Relaxed structures: Fm-3m ZrN(100) on P63mc GaN(10-10)

5 cells of ZrN(100) on 3 of GaN(10-10), with [011] along [1-210]; the film is strained by −1.7% and −4.0% in the plane and +1.0% along its normal. The learned potential PET-MAD placed the film on the substrate, for up to three pairs of terminations. DFT then relaxed up to 6 Å on each side of the interface, with the rest of the substrate held and the rest of the film rigid, and the same atoms of each slab alone.

The interface (42 Ga, 72 N and 30 Zr atoms), relaxed in r2SCAN+rVV10:
144
Lattice="3.1824 0 0 0 15.5482 0 0 0 44.8" pbc="T T F"
N 0.001 3.224 6.526
N 0.001 8.407 6.526
N 0.001 13.59 6.526
Ga 3.181 5.015 6.79
Ga 3.181 10.198 6.79
Ga 3.181 15.38 6.79
Ga 1.593 2.605 7.331
Ga 1.593 7.788 7.331
Ga 1.593 12.971 7.331
N 1.591 0.658 7.405
N 1.591 5.841 7.405
N 1.591 11.024 7.405
N 1.592 3.223 9.251
Ga 1.59 5.163 9.305
N 1.592 8.406 9.251
Ga 1.59 10.346 9.305
N 1.592 13.588 9.251
Ga 1.59 15.528 9.305
N 3.181 0.646 10.169
Ga 0.001 2.606 10.159
N 3.181 5.829 10.169
Ga 0.001 7.788 10.159
N 3.181 11.012 10.169
Ga 0.001 12.971 10.159
Ga 0 0 12.007
N 0 3.23 12.007
Ga 0 5.183 12.007
N 0 8.413 12.007
Ga 0 10.365 12.007
N 0 13.596 12.007
N 1.591 0.639 12.926
Ga 1.591 2.591 12.926
N 1.591 5.822 12.926
Ga 1.591 7.774 12.926
N 1.591 11.004 12.926
Ga 1.591 12.957 12.926
Ga 1.591 0 14.764
N 1.591 3.23 14.764
Ga 1.591 5.183 14.764
N 1.591 8.413 14.764
Ga 1.591 10.365 14.764
N 1.591 13.596 14.764
N 0 0.639 15.682
Ga 0 2.591 15.682
N 0 5.822 15.682
Ga 0 7.774 15.682
N 0 11.004 15.682
Ga 0 12.957 15.682
Ga 0 0 17.52
N 0 3.23 17.52
Ga 0 5.183 17.52
N 0 8.413 17.52
Ga 0 10.365 17.52
N 0 13.596 17.52
N 1.591 0.639 18.438
Ga 1.591 2.591 18.438
N 1.591 5.822 18.438
Ga 1.591 7.774 18.438
N 1.591 11.004 18.438
Ga 1.591 12.957 18.438
N 1.592 8.421 20.247
N 1.592 13.617 20.244
Ga 1.592 0.021 20.28
N 1.592 3.237 20.266
Ga 1.592 5.184 20.306
Ga 1.592 10.368 20.283
Ga 0.001 7.761 21.128
Ga 0 12.967 21.127
N 0 0.658 21.213
Ga 0.001 2.619 21.193
N 0.001 11.023 21.213
N 0.001 5.823 21.258
N 0.003 8.48 22.901
N 0 13.585 22.932
N 0.001 3.283 23.008
Ga 0.001 15.533 23.039
Ga 0.002 10.418 23.071
Ga 0.002 5.247 23.169
Ga 1.594 7.941 23.812
Ga 1.591 13.026 23.914
N 1.592 0.603 24
Ga 1.592 2.648 23.975
N 1.594 5.955 24.12
N 1.594 10.868 24.131
Zr 1.596 0.495 26.119
Zr 1.596 9.823 26.075
Zr 1.597 6.684 26.225
Zr 1.597 3.598 26.58
N 0.005 8.263 26.604
Zr 1.598 12.879 26.596
N 0.005 1.97 26.723
N 0.006 5.138 26.674
N 0.006 11.341 26.686
N 0.005 14.521 26.685
N 1.597 6.717 28.83
Zr 0.006 8.261 28.828
Zr 0.006 2.019 28.913
N 1.597 3.58 28.854
Zr 0.006 5.169 28.943
N 1.597 9.793 28.883
Zr 0.006 11.334 28.94
N 1.597 12.926 28.866
Zr 0.006 14.485 28.907
N 1.597 0.478 28.953
Zr 1.597 0.478 31.246
N 0.006 2.033 31.246
Zr 1.597 3.588 31.246
N 0.006 5.142 31.246
Zr 1.597 6.697 31.246
N 0.006 8.252 31.246
Zr 1.597 9.807 31.246
N 0.006 11.362 31.246
Zr 1.597 12.916 31.246
N 0.006 14.471 31.246
N 1.597 0.478 33.56
Zr 0.006 2.033 33.56
N 1.597 3.588 33.56
Zr 0.006 5.142 33.56
N 1.597 6.697 33.56
Zr 0.006 8.252 33.56
N 1.597 9.807 33.56
Zr 0.006 11.362 33.56
N 1.597 12.916 33.56
Zr 0.006 14.471 33.56
Zr 1.596 0.477 35.856
N 0.007 2.032 35.89
Zr 1.596 3.586 35.856
N 0.007 5.141 35.89
Zr 1.596 6.696 35.856
N 0.007 8.251 35.89
Zr 1.596 9.806 35.856
N 0.007 11.361 35.89
Zr 1.596 12.915 35.856
N 0.007 14.47 35.89
Zr 0.007 2.033 38.066
Zr 0.007 5.143 38.066
Zr 0.007 8.252 38.066
Zr 0.007 11.362 38.066
Zr 0.007 14.472 38.066
N 1.6 0.479 38.294
N 1.6 3.589 38.294
N 1.6 6.699 38.294
N 1.6 9.808 38.294
N 1.6 12.918 38.294

The strained slab of Fm-3m ZrN(100) alone (30 N and 30 Zr atoms), relaxed in r2SCAN+rVV10:
60
Lattice="3.1824 0 0 0 15.5482 0 0 0 25.6" pbc="T T F"
N 0.01 2.053 6.931
N 0.01 5.162 6.932
N 0.01 8.272 6.931
N 0.01 11.382 6.931
N 0.01 14.491 6.932
Zr 1.601 0.498 7.127
Zr 1.601 3.607 7.127
Zr 1.601 6.717 7.127
Zr 1.601 9.827 7.127
Zr 1.601 12.936 7.127
N 1.601 0.498 9.337
Zr 0.01 2.052 9.332
N 1.601 3.607 9.337
Zr 0.01 5.162 9.332
N 1.601 6.717 9.337
Zr 0.01 8.272 9.332
N 1.601 9.826 9.337
Zr 0.01 11.381 9.332
N 1.601 12.936 9.337
Zr 0.01 14.491 9.332
Zr 1.601 0.498 11.643
N 0.01 2.052 11.643
Zr 1.601 3.607 11.643
N 0.01 5.162 11.643
Zr 1.601 6.717 11.643
N 0.01 8.272 11.643
Zr 1.601 9.826 11.643
N 0.01 11.381 11.643
Zr 1.601 12.936 11.643
N 0.01 14.491 11.643
N 1.601 0.498 13.957
Zr 0.01 2.052 13.957
N 1.601 3.607 13.957
Zr 0.01 5.162 13.957
N 1.601 6.717 13.957
Zr 0.01 8.272 13.957
N 1.601 9.826 13.957
Zr 0.01 11.381 13.957
N 1.601 12.936 13.957
Zr 0.01 14.491 13.957
Zr 1.6 0.496 16.253
N 0.011 2.051 16.287
Zr 1.6 3.606 16.253
N 0.011 5.161 16.287
Zr 1.6 6.716 16.253
N 0.011 8.271 16.287
Zr 1.6 9.825 16.253
N 0.011 11.38 16.287
Zr 1.6 12.935 16.253
N 0.011 14.49 16.287
Zr 0.011 2.053 18.463
Zr 0.011 5.162 18.463
Zr 0.011 8.272 18.463
Zr 0.011 11.382 18.463
Zr 0.011 14.491 18.463
N 1.604 0.499 18.691
N 1.604 3.608 18.691
N 1.604 6.718 18.691
N 1.604 9.828 18.691
N 1.604 12.938 18.691
